Relaxed structures from a DFT study of B in place of Al at the 180° domain wall on (10-10) in wurtzite AlN

They can include metastable forms and reference structures, such as a clean host or a free molecule. Learned potentials proposed many of the starting structures, and made any amorphous part.

The defect with the wall at one place (Al107BN108), relaxed in r2SCAN+rVV10:
216
Lattice="9.8285 0 0 0 9.4973 0 -0.001 1.5844 24.7418" pbc="T T T"
N 2.664 2.287 0.945
N 7.579 2.287 0.942
Al 9.508 2.288 0.949
N 2.664 5.453 0.941
Al 4.593 5.453 0.948
N 7.581 5.453 0.935
Al 9.51 5.453 0.939
N 2.664 8.618 0.945
N 7.579 8.618 0.942
Al 9.508 8.618 0.949
Al 4.593 2.287 0.952
Al 4.593 8.618 0.952
N 0.222 0.704 1.843
Al 2.119 0.704 1.834
N 5.137 0.704 1.845
Al 7.034 0.704 1.832
N 0.222 3.872 1.841
Al 2.119 3.87 1.832
N 5.138 3.871 1.844
Al 7.035 3.871 1.83
N 0.222 7.034 1.841
Al 2.119 7.035 1.832
N 5.137 7.034 1.844
Al 7.035 7.034 1.83
N 2.674 0.704 3.671
Al 4.577 0.704 3.679
N 7.589 0.704 3.67
Al 9.491 0.704 3.678
N 2.674 3.87 3.67
Al 4.577 3.87 3.678
N 7.589 3.871 3.668
Al 9.491 3.871 3.676
N 2.674 7.035 3.67
Al 4.577 7.035 3.678
N 7.589 7.035 3.668
Al 9.491 7.035 3.677
N 0.217 2.288 4.588
Al 2.12 2.287 4.58
N 5.132 2.287 4.588
Al 7.034 2.287 4.579
N 0.217 5.453 4.59
Al 2.12 5.453 4.582
N 5.132 5.453 4.59
Al 7.034 5.453 4.58
N 0.217 8.618 4.589
Al 2.12 8.618 4.581
N 5.132 8.618 4.589
Al 7.034 8.618 4.58
N 2.679 2.287 6.414
Al 4.576 2.287 6.426
N 7.594 2.287 6.413
Al 9.491 2.287 6.426
N 2.679 5.454 6.416
Al 4.576 5.453 6.427
N 7.594 5.453 6.414
Al 9.491 5.453 6.428
N 2.679 8.618 6.415
Al 4.576 8.618 6.427
N 7.594 8.618 6.414
Al 9.491 8.618 6.428
N 0.206 0.704 7.318
Al 2.135 0.704 7.308
N 5.122 0.704 7.315
Al 7.051 0.704 7.307
N 0.206 3.87 7.319
Al 2.135 3.87 7.309
N 5.122 3.87 7.316
Al 7.051 3.87 7.308
N 0.205 7.036 7.322
Al 2.134 7.036 7.311
N 5.123 7.036 7.318
Al 7.052 7.036 7.31
Al 0.308 0.706 9.229
N 2.236 0.705 9.217
Al 5.222 0.705 9.224
N 7.151 0.705 9.217
Al 0.308 3.869 9.229
N 2.236 3.87 9.217
Al 5.222 3.87 9.224
N 7.151 3.87 9.217
Al 0.307 7.036 9.235
N 2.235 7.036 9.22
Al 5.223 7.036 9.227
N 7.152 7.036 9.221
Al 2.781 2.287 10.108
N 4.678 2.287 10.117
Al 7.696 2.287 10.109
N 9.593 2.287 10.127
N 9.593 5.449 10.129
Al 2.78 5.452 10.109
N 4.678 5.452 10.119
Al 7.696 5.451 10.111
Al 2.78 8.62 10.108
N 4.678 8.62 10.119
Al 7.696 8.621 10.111
N 9.593 8.623 10.129
N 2.227 2.287 11.944
Al 5.238 2.287 11.948
N 7.139 2.287 11.943
N 2.224 5.45 11.944
N 7.143 5.448 11.949
N 2.224 8.622 11.944
N 7.143 8.624 11.949
Al 0.326 2.287 11.963
Al 0.323 5.444 11.964
Al 5.24 5.45 11.951
Al 0.323 8.628 11.964
Al 5.24 8.622 11.951
Al 2.777 3.869 12.86
N 4.684 3.868 12.863
Al 7.693 3.863 12.868
N 9.597 3.855 12.896
Al 2.778 7.036 12.852
N 4.683 7.036 12.854
Al 7.694 7.036 12.856
N 9.597 7.036 12.859
Al 2.777 10.203 12.86
N 4.684 10.204 12.863
Al 7.693 10.209 12.868
N 9.597 10.217 12.896
Al 0.325 3.859 14.741
N 2.219 3.874 14.686
Al 5.232 3.857 14.694
N 7.147 3.851 14.7
Al 0.323 7.036 14.684
N 2.227 7.036 14.681
Al 5.236 7.036 14.682
N 7.137 7.036 14.685
Al 0.325 10.213 14.741
N 2.219 10.198 14.686
Al 5.232 10.216 14.694
N 7.147 10.222 14.7
Al 2.718 2.288 15.609
N 4.631 2.288 15.609
Al 7.732 2.288 15.647
Al 2.783 5.454 15.591
N 4.687 5.451 15.593
Al 7.689 5.451 15.595
N 9.589 5.458 15.59
Al 2.783 8.618 15.591
N 4.687 8.622 15.593
Al 7.689 8.622 15.595
N 9.589 8.615 15.59
N 9.661 2.288 15.802
B 0.388 2.288 17.409
N 2.017 2.288 17.415
Al 5.216 2.288 17.417
N 7.092 2.288 17.418
Al 0.321 5.415 17.399
Al 5.232 5.44 17.422
N 7.149 5.435 17.427
N 2.216 5.455 17.412
N 2.216 8.618 17.412
Al 5.232 8.633 17.422
N 7.149 8.637 17.427
Al 0.321 8.658 17.399
N 9.66 3.698 18.222
N 9.66 10.375 18.222
Al 7.733 3.826 18.299
Al 2.714 3.857 18.317
N 4.629 3.857 18.317
Al 2.775 7.036 18.321
N 4.683 7.037 18.321
Al 7.693 7.037 18.324
N 9.596 7.037 18.312
Al 2.714 10.216 18.316
N 4.629 10.216 18.317
Al 7.733 10.247 18.299
Al 0.322 3.829 20.112
Al 5.229 3.867 20.135
N 7.145 3.866 20.125
Al 0.322 7.037 20.136
N 2.225 7.037 20.148
N 7.135 7.037 20.148
Al 0.322 10.245 20.112
Al 5.229 10.207 20.135
N 7.145 10.208 20.125
N 2.217 3.865 20.153
Al 5.232 7.037 20.151
N 2.217 10.209 20.153
Al 7.694 5.447 21.041
N 9.596 5.435 21.023
Al 7.694 8.626 21.041
N 9.596 8.638 21.023
Al 2.784 2.288 21.06
N 4.685 2.288 21.062
Al 7.69 2.288 21.052
N 9.588 2.288 21.066
Al 2.778 5.45 21.052
N 4.681 5.449 21.057
Al 2.778 8.624 21.052
N 4.681 8.624 21.057
Al 0.322 2.288 22.894
N 2.219 2.288 22.888
Al 5.236 2.288 22.897
N 7.132 2.288 22.883
Al 0.32 5.447 22.875
N 2.216 5.453 22.882
Al 5.237 5.452 22.892
N 7.135 5.451 22.876
Al 0.32 8.627 22.875
N 2.217 8.621 22.881
Al 5.237 8.622 22.892
N 7.135 8.623 22.876
Al 2.762 3.872 23.779
N 4.691 3.872 23.786
Al 7.677 3.871 23.775
N 9.605 3.872 23.781
Al 2.76 7.037 23.773
N 4.691 7.037 23.78
Al 7.677 7.037 23.766
N 9.605 7.037 23.763
Al 2.762 10.201 23.779
N 4.691 10.202 23.786
Al 7.677 10.203 23.775
N 9.605 10.202 23.781

The defect with the wall at one place (Al107BN108), relaxed in r2SCAN+rVV10:
216
Lattice="9.8285 0 0 0 9.4973 0 -0.001 1.5844 24.7418" pbc="T T T"
N 2.671 2.286 0.966
Al 4.601 2.286 0.972
N 7.588 2.286 0.965
Al 9.516 2.286 0.979
N 2.672 5.452 0.961
Al 4.601 5.452 0.969
N 7.587 5.452 0.962
Al 9.515 5.453 0.973
N 2.672 8.617 0.962
Al 4.601 8.617 0.969
N 7.587 8.617 0.962
Al 9.515 8.616 0.973
N 0.23 0.699 1.873
Al 2.127 0.701 1.855
N 5.145 0.702 1.864
Al 7.043 0.702 1.853
N 0.23 3.873 1.873
Al 2.127 3.871 1.855
N 5.145 3.87 1.864
Al 7.043 3.87 1.853
N 0.23 7.035 1.872
Al 2.127 7.035 1.853
N 5.145 7.035 1.862
Al 7.042 7.035 1.852
N 2.68 0.698 3.693
Al 4.583 0.7 3.695
N 7.599 0.7 3.689
Al 9.5 0.695 3.709
N 2.68 3.874 3.693
Al 4.583 3.872 3.695
N 7.599 3.872 3.689
Al 9.5 3.878 3.709
N 2.684 7.035 3.688
Al 4.584 7.035 3.693
N 7.596 7.035 3.688
Al 9.497 7.035 3.707
N 0.226 2.286 4.604
Al 2.129 2.286 4.601
N 5.14 2.286 4.599
Al 7.045 2.286 4.596
N 0.226 5.467 4.64
Al 2.13 5.459 4.612
N 5.139 5.454 4.607
Al 7.046 5.453 4.605
N 0.226 8.603 4.64
Al 2.13 8.61 4.612
N 5.139 8.615 4.607
Al 7.046 8.616 4.605
N 2.686 2.286 6.429
Al 4.586 2.286 6.427
N 7.595 2.286 6.425
Al 9.5 2.286 6.429
N 7.604 5.448 6.43
N 2.675 5.472 6.444
Al 4.591 5.466 6.439
N 2.675 8.598 6.444
Al 4.591 8.604 6.439
N 7.604 8.622 6.431
Al 9.498 5.463 6.486
Al 9.498 8.607 6.486
N 0.234 0.708 7.335
Al 2.133 0.701 7.339
N 5.136 0.701 7.338
Al 7.04 0.704 7.336
N 0.234 3.865 7.335
Al 2.133 3.872 7.339
N 5.136 3.872 7.338
Al 7.04 3.869 7.336
Al 2.09 7.035 7.392
N 5.192 7.035 7.354
Al 7.105 7.035 7.354
N 0.162 7.035 7.546
Al 9.502 0.665 9.144
Al 9.502 3.908 9.144
N 2.673 0.685 9.172
Al 4.59 0.69 9.167
N 7.607 0.705 9.156
N 2.673 3.887 9.172
Al 4.59 3.883 9.167
N 7.607 3.868 9.156
N 2.73 7.035 9.162
Al 4.607 7.035 9.162
N 7.805 7.035 9.16
B 9.435 7.035 9.154
Al 2.089 5.497 10.043
N 0.163 5.625 9.967
N 0.163 8.445 9.967
Al 2.089 8.573 10.044
N 0.226 2.286 10.056
Al 2.13 2.287 10.069
N 5.14 2.286 10.066
Al 7.047 2.286 10.065
N 5.193 5.466 10.061
Al 7.108 5.466 10.061
N 5.194 8.604 10.061
Al 7.108 8.604 10.061
N 2.687 2.287 11.893
Al 4.59 2.287 11.895
N 7.597 2.287 11.893
Al 9.5 2.287 11.881
N 2.677 5.458 11.869
Al 4.593 5.457 11.88
N 7.605 5.459 11.897
Al 9.5 5.495 11.856
N 2.677 8.613 11.869
Al 4.593 8.614 11.88
N 7.605 8.612 11.897
Al 9.5 8.576 11.857
N 0.226 3.888 12.768
Al 2.128 3.876 12.786
N 5.141 3.874 12.801
Al 7.044 3.874 12.797
N 0.234 7.035 12.81
Al 2.132 7.035 12.797
N 5.137 7.035 12.806
Al 7.038 7.035 12.805
N 0.226 10.182 12.768
Al 2.128 10.195 12.786
N 5.141 10.196 12.801
Al 7.044 10.197 12.797
N 2.687 3.873 14.62
Al 4.585 3.872 14.636
N 7.605 3.871 14.626
Al 9.502 3.877 14.62
N 2.69 7.035 14.628
Al 4.586 7.035 14.642
N 7.602 7.035 14.633
Al 9.5 7.035 14.639
N 2.687 10.198 14.62
Al 4.585 10.199 14.636
N 7.605 10.2 14.626
Al 9.502 10.194 14.62
N 0.217 2.287 15.508
Al 2.145 2.287 15.511
N 5.13 2.287 15.525
Al 7.062 2.287 15.518
N 0.217 5.452 15.525
Al 2.144 5.453 15.519
N 5.13 5.452 15.53
Al 7.06 5.451 15.523
N 0.217 8.619 15.525
Al 2.145 8.618 15.519
N 5.13 8.619 15.53
Al 7.06 8.619 15.523
Al 0.313 2.287 17.425
N 2.242 2.287 17.421
Al 5.23 2.287 17.435
N 7.159 2.287 17.427
Al 0.315 5.452 17.435
N 2.244 5.453 17.428
Al 5.229 5.452 17.439
N 7.158 5.452 17.431
Al 0.315 8.619 17.435
N 2.244 8.618 17.428
Al 5.229 8.619 17.439
N 7.158 8.619 17.431
Al 2.788 3.869 18.316
N 4.685 3.869 18.331
Al 7.704 3.869 18.319
N 9.601 3.868 18.327
Al 2.789 7.036 18.318
N 4.686 7.035 18.332
Al 7.704 7.036 18.32
N 9.601 7.036 18.33
Al 2.788 10.203 18.316
N 4.685 10.203 18.331
Al 7.704 10.202 18.319
N 9.601 10.203 18.327
Al 0.331 3.869 20.163
N 2.234 3.869 20.154
Al 5.245 3.869 20.164
N 7.148 3.87 20.156
Al 0.331 7.036 20.164
N 2.234 7.036 20.156
Al 5.246 7.035 20.165
N 7.148 7.035 20.157
Al 0.331 10.203 20.163
N 2.234 10.202 20.154
Al 5.245 10.202 20.164
N 7.148 10.202 20.156
Al 2.788 2.287 21.067
N 4.691 2.287 21.076
Al 7.703 2.287 21.068
N 9.605 2.287 21.076
Al 2.788 5.452 21.066
N 4.691 5.452 21.076
Al 7.703 5.452 21.067
N 9.605 5.452 21.076
Al 2.788 8.619 21.066
N 4.691 8.619 21.075
Al 7.703 8.619 21.067
N 9.605 8.619 21.074
Al 0.332 2.288 22.915
N 2.228 2.288 22.901
Al 5.246 2.288 22.914
N 7.143 2.288 22.902
Al 0.332 5.452 22.914
N 2.228 5.452 22.9
Al 5.246 5.452 22.913
N 7.144 5.452 22.902
Al 0.332 8.619 22.913
N 2.228 8.619 22.899
Al 5.246 8.619 22.912
N 7.143 8.619 22.9
Al 2.771 3.87 23.796
N 4.7 3.87 23.804
Al 7.688 3.87 23.797
N 9.617 3.87 23.809
Al 2.771 7.036 23.794
N 4.7 7.036 23.802
Al 7.687 7.036 23.795
N 9.616 7.036 23.804
Al 2.771 10.202 23.794
N 4.7 10.202 23.802
Al 7.687 10.202 23.795
N 9.616 10.201 23.805

The defect with the wall at one place (Al107BN108), relaxed in r2SCAN+rVV10:
216
Lattice="9.8285 0 0 0 9.4973 0 -0.001 1.5844 24.7418" pbc="T T T"
N 2.661 2.288 0.954
Al 4.591 2.287 0.962
N 7.576 2.288 0.953
Al 9.505 2.288 0.963
N 2.661 5.452 0.954
Al 4.591 5.452 0.962
N 7.576 5.452 0.953
Al 9.505 5.452 0.963
N 2.661 8.619 0.953
Al 4.591 8.619 0.961
N 7.576 8.619 0.952
Al 9.505 8.619 0.961
Al 2.116 0.704 1.843
Al 7.031 0.704 1.842
Al 2.116 3.87 1.845
Al 7.031 3.87 1.845
Al 2.116 7.036 1.843
Al 7.031 7.036 1.842
N 0.219 0.704 1.857
N 5.134 0.704 1.855
N 0.219 3.87 1.861
N 5.134 3.87 1.857
N 0.219 7.036 1.857
N 5.134 7.036 1.855
N 2.671 0.704 3.68
Al 4.573 0.704 3.689
N 7.585 0.704 3.68
Al 9.488 0.703 3.691
N 2.67 3.87 3.684
Al 4.573 3.87 3.691
N 7.586 3.87 3.683
Al 9.488 3.87 3.697
N 2.671 7.037 3.68
Al 4.573 7.036 3.688
N 7.585 7.036 3.679
Al 9.488 7.037 3.691
N 0.213 2.283 4.608
Al 2.115 2.285 4.593
N 5.128 2.286 4.6
Al 7.031 2.286 4.592
N 0.213 5.457 4.608
Al 2.115 5.455 4.593
N 5.128 5.454 4.6
Al 7.031 5.455 4.592
N 0.214 8.619 4.605
Al 2.117 8.619 4.593
N 5.126 8.619 4.6
Al 7.029 8.619 4.589
N 2.674 2.282 6.426
Al 4.573 2.283 6.438
N 7.591 2.284 6.426
Al 9.487 2.281 6.449
N 2.673 5.459 6.426
Al 4.573 5.457 6.438
N 7.591 5.456 6.426
Al 9.487 5.46 6.449
N 2.673 8.619 6.428
Al 4.572 8.619 6.439
N 7.59 8.619 6.418
Al 9.484 8.619 6.443
Al 2.122 0.702 7.324
N 5.124 0.702 7.328
Al 7.053 0.699 7.32
N 0.206 3.87 7.322
Al 2.134 3.87 7.311
N 5.117 3.87 7.318
Al 7.046 3.87 7.311
Al 2.122 7.039 7.324
N 5.124 7.038 7.328
Al 7.053 7.042 7.32
N 0.192 0.692 7.357
N 0.192 7.049 7.357
N 2.231 0.708 9.226
Al 5.219 0.691 9.235
N 7.163 0.684 9.23
Al 0.31 3.87 9.226
N 2.24 3.87 9.216
Al 5.221 3.87 9.225
N 7.147 3.87 9.218
N 2.231 7.033 9.226
Al 5.219 7.05 9.235
N 7.163 7.057 9.23
Al 0.313 0.691 9.284
Al 0.313 7.05 9.284
Al 2.787 2.289 10.102
N 4.684 2.284 10.113
Al 7.694 2.284 10.101
N 9.586 2.292 10.11
N 9.586 5.449 10.11
Al 2.787 5.452 10.102
N 4.684 5.457 10.113
Al 7.694 5.457 10.101
Al 2.724 8.619 10.122
N 4.629 8.619 10.13
Al 7.736 8.619 10.155
N 9.658 8.619 10.322
Al 0.325 2.249 11.92
N 2.218 2.29 11.928
Al 5.238 2.274 11.943
N 7.152 2.269 11.941
Al 0.326 5.492 11.92
N 2.218 5.452 11.929
Al 5.238 5.467 11.943
N 7.152 5.472 11.941
B 0.393 8.619 11.936
N 2.019 8.619 11.934
Al 5.221 8.619 11.939
N 7.095 8.619 11.932
N 9.663 7.21 12.74
N 9.662 10.028 12.74
Al 2.776 3.871 12.837
N 4.685 3.871 12.837
Al 7.694 3.871 12.838
N 9.598 3.871 12.828
Al 2.716 7.05 12.833
N 4.632 7.05 12.833
Al 7.734 7.082 12.814
Al 2.716 10.189 12.833
N 4.631 10.189 12.833
Al 7.734 10.157 12.814
N 7.147 7.042 14.641
Al 0.325 7.079 14.628
Al 0.325 10.16 14.629
N 7.147 10.197 14.641
Al 0.325 3.871 14.652
N 2.227 3.871 14.665
Al 5.236 3.871 14.666
N 7.138 3.871 14.664
N 2.219 7.043 14.67
Al 5.232 7.041 14.651
N 2.219 10.196 14.67
Al 5.232 10.198 14.651
N 9.598 2.269 15.54
N 9.598 5.472 15.54
Al 2.777 2.284 15.573
N 4.683 2.283 15.573
Al 7.693 2.282 15.562
Al 2.777 5.458 15.573
N 4.683 5.459 15.573
Al 7.693 5.46 15.562
Al 2.783 8.62 15.581
N 4.687 8.62 15.578
Al 7.689 8.62 15.573
N 9.59 8.62 15.582
Al 0.32 2.281 17.386
N 2.223 2.287 17.401
Al 5.237 2.286 17.401
N 7.142 2.285 17.395
Al 0.32 5.461 17.386
N 2.223 5.455 17.401
Al 5.237 5.456 17.401
N 7.142 5.457 17.395
Al 0.322 8.62 17.404
N 2.226 8.62 17.407
Al 5.236 8.62 17.407
N 7.138 8.62 17.403
Al 2.777 3.871 18.314
N 4.682 3.871 18.316
Al 7.694 3.871 18.309
N 9.597 3.871 18.3
Al 2.778 7.036 18.32
N 4.682 7.036 18.321
Al 7.693 7.037 18.317
N 9.596 7.036 18.317
Al 2.778 10.204 18.32
N 4.682 10.203 18.321
Al 7.693 10.202 18.317
N 9.596 10.203 18.317
Al 0.319 3.871 20.14
N 2.223 3.871 20.145
Al 5.234 3.871 20.148
N 7.14 3.871 20.142
Al 0.32 7.036 20.149
N 2.224 7.037 20.149
N 7.139 7.037 20.147
Al 0.32 10.204 20.149
N 2.224 10.203 20.149
N 7.139 10.203 20.147
Al 5.234 7.037 20.152
Al 5.234 10.203 20.152
Al 2.779 2.289 21.059
N 4.681 2.289 21.066
Al 7.694 2.289 21.057
N 9.596 2.29 21.062
Al 2.779 5.453 21.059
N 4.681 5.453 21.066
Al 7.694 5.453 21.057
N 9.596 5.452 21.062
Al 2.78 8.62 21.06
N 4.681 8.62 21.067
Al 7.694 8.62 21.059
N 9.596 8.62 21.065
Al 0.321 2.289 22.901
N 2.218 2.289 22.891
Al 5.236 2.289 22.903
N 7.133 2.289 22.89
Al 0.321 5.453 22.901
N 2.218 5.454 22.891
Al 5.235 5.454 22.903
N 7.133 5.454 22.89
Al 0.321 8.62 22.903
N 2.218 8.62 22.892
Al 5.235 8.62 22.904
N 7.133 8.62 22.891
Al 2.761 3.871 23.786
N 4.69 3.871 23.794
Al 7.676 3.872 23.786
N 9.605 3.871 23.794
Al 2.761 7.037 23.786
N 4.69 7.037 23.794
Al 7.676 7.037 23.785
N 9.605 7.036 23.794
Al 2.761 10.203 23.785
N 4.69 10.203 23.793
Al 7.676 10.203 23.785
N 9.605 10.204 23.793

The defect with the wall at one place (Al107BN108), relaxed in r2SCAN+rVV10:
216
Lattice="9.8285 0 0 0 9.4973 0 -0.001 1.5844 24.7418" pbc="T T T"
N 2.661 2.287 0.955
Al 4.59 2.287 0.962
N 7.576 2.287 0.953
Al 9.505 2.287 0.964
N 2.661 5.452 0.954
Al 4.59 5.452 0.961
N 7.576 5.452 0.953
Al 9.505 5.452 0.963
N 2.661 8.618 0.953
Al 4.59 8.618 0.961
N 7.576 8.618 0.952
Al 9.505 8.619 0.962
Al 2.115 0.704 1.845
Al 7.03 0.704 1.843
Al 2.115 3.87 1.847
Al 7.031 3.87 1.845
Al 2.116 7.036 1.844
Al 7.03 7.036 1.843
N 0.218 0.704 1.859
N 5.133 0.704 1.855
N 0.218 3.87 1.863
N 5.133 3.87 1.857
N 0.218 7.036 1.858
N 5.133 7.036 1.855
N 2.668 0.703 3.682
Al 4.57 0.704 3.687
N 7.583 0.704 3.68
Al 9.485 0.703 3.692
N 2.667 3.87 3.686
Al 4.57 3.87 3.689
N 7.584 3.87 3.683
Al 9.486 3.87 3.698
N 2.668 7.036 3.682
Al 4.57 7.036 3.687
N 7.583 7.036 3.68
Al 9.485 7.037 3.692
N 0.21 2.282 4.611
Al 2.114 2.284 4.599
N 5.125 2.286 4.599
Al 7.031 2.286 4.596
N 0.21 5.458 4.61
Al 2.114 5.456 4.599
N 5.125 5.454 4.599
Al 7.031 5.454 4.596
N 0.21 8.618 4.609
Al 2.115 8.618 4.598
N 5.125 8.618 4.598
Al 7.029 8.618 4.594
N 2.663 2.281 6.433
Al 4.569 2.285 6.429
N 7.583 2.284 6.428
Al 9.487 2.278 6.447
N 2.663 5.459 6.433
Al 4.569 5.455 6.429
N 7.583 5.456 6.428
Al 9.487 5.462 6.447
N 2.666 8.619 6.43
Al 4.57 8.619 6.429
N 7.579 8.619 6.425
Al 9.482 8.619 6.444
Al 2.106 0.697 7.349
N 5.121 0.704 7.344
Al 7.026 0.703 7.338
N 0.211 3.87 7.344
Al 2.11 3.87 7.335
N 5.124 3.87 7.337
Al 7.025 3.87 7.331
Al 2.106 7.043 7.349
N 5.121 7.036 7.344
Al 7.026 7.037 7.338
N 0.205 0.688 7.383
N 0.205 7.052 7.383
N 2.657 0.691 9.184
Al 4.557 0.7 9.177
N 7.588 0.698 9.166
Al 9.481 0.685 9.242
N 2.678 3.87 9.162
Al 4.574 3.87 9.174
N 7.585 3.87 9.161
Al 9.481 3.87 9.174
N 2.657 7.049 9.184
Al 4.557 7.041 9.177
N 7.588 7.042 9.166
Al 9.481 7.055 9.242
Al 7.046 2.284 10.047
Al 7.046 5.457 10.047
N 0.201 2.292 10.056
Al 2.128 2.29 10.051
N 5.118 2.284 10.058
N 0.201 5.449 10.056
Al 2.128 5.45 10.051
N 5.118 5.456 10.058
Al 2.079 8.619 10.102
N 5.099 8.619 10.055
Al 7.033 8.619 10.052
N 0.171 8.619 10.266
Al 0.307 2.245 11.946
Al 0.307 5.495 11.946
N 7.101 8.619 11.94
N 2.228 2.288 11.954
Al 5.223 2.273 11.962
N 7.17 2.267 11.954
N 2.228 5.453 11.954
Al 5.222 5.467 11.962
N 7.17 5.474 11.954
B 0.424 8.619 11.97
N 2.051 8.619 12.008
Al 5.215 8.619 11.958
N 9.669 7.22 12.735
N 9.669 10.018 12.735
Al 2.782 3.87 12.832
N 4.684 3.87 12.839
Al 7.7 3.87 12.828
N 9.596 3.87 12.832
Al 2.733 7.04 12.843
N 4.634 7.049 12.835
Al 7.748 7.09 12.792
Al 7.748 10.149 12.792
Al 2.733 10.198 12.843
N 4.634 10.189 12.835
N 7.158 7.043 14.632
Al 0.333 7.079 14.632
Al 0.333 10.159 14.632
N 7.158 10.196 14.632
Al 0.333 3.87 14.656
N 2.233 3.87 14.666
Al 5.244 3.87 14.669
N 7.143 3.87 14.66
N 2.225 7.04 14.678
Al 5.246 7.041 14.653
N 2.225 10.199 14.678
Al 5.246 10.197 14.653
N 9.604 2.269 15.538
N 9.603 5.472 15.538
Al 2.783 2.285 15.576
N 4.69 2.282 15.571
Al 7.699 2.281 15.556
Al 2.783 5.456 15.576
N 4.69 5.459 15.571
Al 7.699 5.46 15.556
Al 2.79 8.619 15.582
N 4.695 8.619 15.575
Al 7.696 8.619 15.567
N 9.597 8.619 15.582
Al 0.325 2.281 17.385
N 2.228 2.287 17.403
Al 5.243 2.286 17.401
N 7.148 2.284 17.392
Al 0.325 5.461 17.385
N 2.228 5.454 17.403
Al 5.243 5.456 17.401
N 7.148 5.457 17.392
Al 0.328 8.619 17.405
N 2.232 8.619 17.409
Al 5.242 8.619 17.406
N 7.144 8.619 17.399
Al 2.781 3.871 18.315
N 4.688 3.871 18.315
Al 7.698 3.871 18.306
N 9.601 3.871 18.299
Al 2.783 7.035 18.32
N 4.687 7.036 18.32
Al 7.698 7.037 18.314
N 9.601 7.036 18.316
Al 2.783 10.203 18.32
N 4.687 10.203 18.32
Al 7.698 10.202 18.314
N 9.601 10.203 18.316
Al 0.322 3.871 20.14
N 2.227 3.871 20.145
Al 5.238 3.871 20.147
N 7.144 3.871 20.14
Al 0.323 7.036 20.149
N 2.228 7.036 20.149
N 7.142 7.037 20.145
Al 0.323 10.204 20.149
N 2.228 10.203 20.149
N 7.142 10.203 20.145
Al 5.238 7.036 20.151
Al 5.238 10.203 20.151
Al 2.782 2.289 21.059
N 4.684 2.289 21.065
Al 7.697 2.289 21.056
N 9.598 2.29 21.062
Al 2.782 5.453 21.059
N 4.684 5.453 21.065
Al 7.697 5.453 21.056
N 9.598 5.452 21.062
Al 2.782 8.62 21.06
N 4.684 8.62 21.066
Al 7.697 8.62 21.058
N 9.599 8.619 21.064
Al 0.322 2.289 22.901
N 2.22 2.289 22.891
Al 5.237 2.289 22.903
N 7.135 2.289 22.889
Al 0.322 5.453 22.901
N 2.22 5.454 22.891
Al 5.237 5.454 22.903
N 7.135 5.453 22.889
Al 0.323 8.62 22.903
N 2.22 8.62 22.892
Al 5.237 8.62 22.903
N 7.135 8.619 22.89
Al 2.762 3.871 23.786
N 4.691 3.871 23.794
Al 7.677 3.871 23.785
N 9.606 3.871 23.795
Al 2.762 7.036 23.786
N 4.691 7.036 23.794
Al 7.677 7.036 23.785
N 9.606 7.036 23.794
Al 2.762 10.203 23.785
N 4.691 10.203 23.793
Al 7.677 10.203 23.784
N 9.606 10.203 23.793
